Relaxed structures: Fm-3m Al(110) on R-3m CuCrO2(11-20)

5 cells of Al(110) on 2 of CuCrO2(11-20), with [1-1-2] along [1-100]; the film is strained by +3.9% and −0.2% in the plane and −1.1% along its normal. The learned potential PET-MAD placed the film on the substrate, for up to three pairs of terminations. DFT then relaxed up to 6 Å on each side of the interface, with the rest of the substrate held and the rest of the film rigid, and the same atoms of each slab alone.

The interface (Al45Cr26Cu26O52), relaxed in r2SCAN+rVV10:
149
Lattice="5.0591 0 0 -1.775 11.4628 0 0 0 44.8" pbc="T T F"
O 2.344 1.85 7.129
O 4.363 3.868 7.123
O -1.073 7.581 7.129
O 0.946 9.6 7.123
Cr 0.822 2.858 7.318
Cu -0.884 5.724 7.261
Cr 2.464 8.589 7.318
Cu 0.758 11.456 7.261
Cr 3.351 2.863 8.51
Cr -0.066 8.595 8.51
O -0.073 1.826 8.671
O 1.717 3.898 8.668
Cu 1.638 5.728 8.743
O 1.569 7.558 8.671
O 3.359 9.629 8.668
Cu 3.28 11.459 8.743
O 2.498 1.856 10.102
O 4.206 3.872 10.099
Cu -0.88 5.73 10.113
O -0.919 7.587 10.102
O 0.789 9.603 10.099
Cu 0.762 11.461 10.113
Cr 0.822 2.864 10.152
Cr 2.464 8.595 10.152
Cu 0.001 -0.001 11.614
O -0.021 1.848 11.613
Cr 3.35 2.867 11.571
O 1.665 3.882 11.613
Cu 1.643 5.731 11.614
O 1.621 7.58 11.613
Cr -0.067 8.598 11.571
O 3.307 9.613 11.613
Cu 2.53 0 13.076
O 2.521 1.839 13.076
Cr 0.821 2.866 13.076
O 4.18 3.892 13.076
Cu -0.888 5.731 13.076
O -0.896 7.571 13.076
Cr 2.463 8.597 13.076
O 0.763 9.623 13.076
Cu 0 0 14.561
O -0.008 1.839 14.561
Cr 3.351 2.866 14.561
O 1.65 3.892 14.561
Cu 1.642 5.731 14.561
O 1.634 7.571 14.561
Cr -0.066 8.597 14.561
O 3.292 9.623 14.561
Cu 2.53 0 16.046
O 2.521 1.839 16.046
Cr 0.821 2.866 16.046
O 4.18 3.892 16.046
Cu -0.888 5.731 16.046
O -0.896 7.571 16.046
Cr 2.463 8.597 16.046
O 0.763 9.623 16.046
Cu 0 0 17.53
O -0.008 1.839 17.53
Cr 3.351 2.866 17.53
O 1.65 3.892 17.53
Cu 1.642 5.731 17.53
O 1.634 7.571 17.53
Cr -0.066 8.597 17.53
O 3.292 9.623 17.53
Cu 2.53 0 19.015
O 2.521 1.839 19.015
Cr 0.821 2.866 19.015
O 4.18 3.892 19.015
Cu -0.888 5.731 19.015
O -0.896 7.571 19.015
Cr 2.463 8.597 19.015
O 0.763 9.623 19.015
Cu 0.001 0 20.505
O 0.041 1.842 20.509
Cr 3.4 2.869 20.498
O 1.699 3.894 20.475
Cu 1.643 5.732 20.457
O 1.586 7.569 20.476
Cr -0.115 8.594 20.498
O 3.244 9.621 20.51
Cu 2.53 0 21.876
O 2.624 1.844 21.986
Cr 0.931 2.877 21.983
O 4.285 3.896 21.965
Cu -0.887 5.732 21.978
O -0.999 7.568 21.967
Cr 2.355 8.586 21.985
O 0.663 9.619 21.986
Cu 0.001 0 23.337
O 0.145 1.82 23.446
O 1.839 3.889 23.43
O 1.448 7.574 23.433
O 3.141 9.643 23.448
Cr 3.537 2.872 23.475
Cr -0.248 8.594 23.476
Cu 1.648 5.732 23.604
Cu 2.533 0.002 24.347
O 2.767 1.767 24.893
O 4.443 3.865 24.939
Cu 4.159 5.731 24.897
O -1.148 7.603 24.945
O 0.524 9.701 24.893
Cr 1.102 2.824 24.98
Cr 2.185 8.638 24.985
Al 1.66 5.723 26.493
Al 3.207 1.224 26.59
Al 0.104 10.248 26.593
Al -0.504 3.619 26.753
Al 3.813 7.861 26.753
Al 0.674 1.194 27.668
Al 2.635 10.279 27.673
Al 2.19 3.44 27.91
Al 1.129 8.019 27.894
Al -0.863 5.74 28.14
Al 3.344 1.139 29.363
Al 1.663 5.734 29.406
Al -0.021 10.328 29.361
Al -0.078 3.411 29.47
Al 3.392 8.061 29.47
Al 0.857 1.126 30.765
Al 2.498 3.427 30.78
Al -0.869 5.735 30.84
Al 0.821 8.042 30.777
Al 2.466 10.344 30.767
Al 3.384 1.15 32.219
Al -0.006 3.443 32.219
Al 1.662 5.736 32.219
Al 3.331 8.028 32.219
Al -0.06 10.321 32.219
Al 0.854 1.15 33.64
Al 2.523 3.442 33.64
Al -0.867 5.735 33.64
Al 0.801 8.027 33.64
Al 2.47 10.32 33.64
Al 3.385 1.15 34.984
Al -0.006 3.442 34.984
Al 1.663 5.735 34.984
Al 3.332 8.027 34.984
Al -0.059 10.32 34.984
Al 0.849 1.142 36.454
Al 2.517 3.435 36.454
Al -0.873 5.728 36.454
Al 0.796 8.02 36.454
Al 2.464 10.313 36.454
Al 3.377 1.142 37.723
Al -0.013 3.434 37.723
Al 1.655 5.727 37.723
Al 3.324 8.019 37.723
Al -0.066 10.312 37.723

The strained slab of Fm-3m Al(110) alone (Al45), relaxed in r2SCAN+rVV10:
45
Lattice="5.0591 0 0 -1.775 11.4628 0 0 0 24" pbc="T T F"
Al 3.399 1.154 6.384
Al 0.008 3.447 6.384
Al 1.677 5.739 6.384
Al 3.346 8.032 6.384
Al -0.045 10.325 6.384
Al 0.869 1.154 7.685
Al 2.538 3.447 7.685
Al -0.852 5.74 7.685
Al 0.816 8.032 7.685
Al 2.485 10.325 7.685
Al 3.4 1.155 9.151
Al 0.009 3.448 9.151
Al 1.678 5.74 9.151
Al 3.347 8.033 9.151
Al -0.044 10.325 9.151
Al 0.871 1.156 10.54
Al 2.54 3.448 10.54
Al -0.851 5.741 10.54
Al 0.818 8.033 10.54
Al 2.486 10.326 10.54
Al 3.402 1.157 11.993
Al 0.011 3.449 11.993
Al 1.68 5.742 11.993
Al 3.349 8.034 11.993
Al -0.042 10.327 11.993
Al 0.872 1.156 13.415
Al 2.541 3.448 13.415
Al -0.85 5.741 13.415
Al 0.819 8.033 13.415
Al 2.488 10.326 13.415
Al 3.403 1.156 14.758
Al 0.012 3.448 14.758
Al 1.681 5.741 14.758
Al 3.349 8.034 14.758
Al -0.041 10.326 14.758
Al 0.867 1.149 16.228
Al 2.535 3.441 16.228
Al -0.855 5.734 16.228
Al 0.813 8.026 16.228
Al 2.482 10.319 16.228
Al 3.395 1.148 17.497
Al 0.005 3.44 17.497
Al 1.673 5.733 17.497
Al 3.342 8.025 17.497
Al -0.049 10.318 17.497
